Relaxed surfaces of CoSb2 (P21/c)

Miller indices refer to the conventional cell with roughly a = 6.5 Å, b = 6.4 Å, c = 6.5 Å, beta = 116.9°. A slab's termination, or an adsorbate's site, needn't be the most stable one. Unless it was free, the lattice is the bulk crystal's, which may come from another functional.

A (100) slab with S added as an adsorbate (Co8SSb16), relaxed in RPBE with the first 16 atoms held:
25
Lattice="6.4646 0 0 0 6.6223 0 0 0 24.2883" pbc="T T F"
Sb 5.495 2.998 6.038
Sb 4.202 6.309 6.038
Co 6.396 0.738 6.743
Co 3.301 4.049 6.743
Sb 2.28 1.75 6.95
Sb 0.952 5.061 6.95
Sb 5.507 1.554 8.9
Sb 4.19 4.865 8.9
Co 3.203 2.541 9.299
Co 0.03 5.853 9.299
Sb 2.325 0.204 10.028
Sb 0.907 3.515 10.028
Sb 4.139 2.78 11.76
Sb 5.558 6.091 11.76
Co 3.262 0.443 12.49
Co 6.435 3.754 12.49
Sb 0.958 1.431 12.874
Sb 2.288 4.746 12.87
Sb 4.204 1.143 14.823
Sb 5.411 4.46 14.784
Co 0.066 2.244 15.06
Co 3.159 5.52 15.068
Sb 2.356 3.208 15.792
Sb 0.965 6.491 15.757
S 0.585 1.876 17.239

A (100) slab with S added as an adsorbate (Co8SSb16), relaxed in RPBE with the first 16 atoms held:
25
Lattice="6.4646 0 0 0 6.6223 0 0 0 24.2883" pbc="T T F"
Sb 5.495 2.998 6.038
Sb 4.202 6.309 6.038
Co 6.396 0.738 6.743
Co 3.301 4.049 6.743
Sb 2.28 1.75 6.95
Sb 0.952 5.061 6.95
Sb 5.507 1.554 8.9
Sb 4.19 4.865 8.9
Co 3.203 2.541 9.299
Co 0.03 5.853 9.299
Sb 2.325 0.204 10.028
Sb 0.907 3.515 10.028
Sb 4.139 2.78 11.76
Sb 5.558 6.091 11.76
Co 3.262 0.443 12.49
Co 6.435 3.754 12.49
Sb 0.944 1.456 12.945
Sb 2.264 4.718 12.931
Sb 4.22 1.123 14.785
Sb 5.529 4.581 14.773
Co 3.185 5.483 15.062
Co 0.044 2.184 15.212
Sb 1.04 6.532 15.757
Sb 2.505 3.317 16.174
S 0.126 3.406 17.045
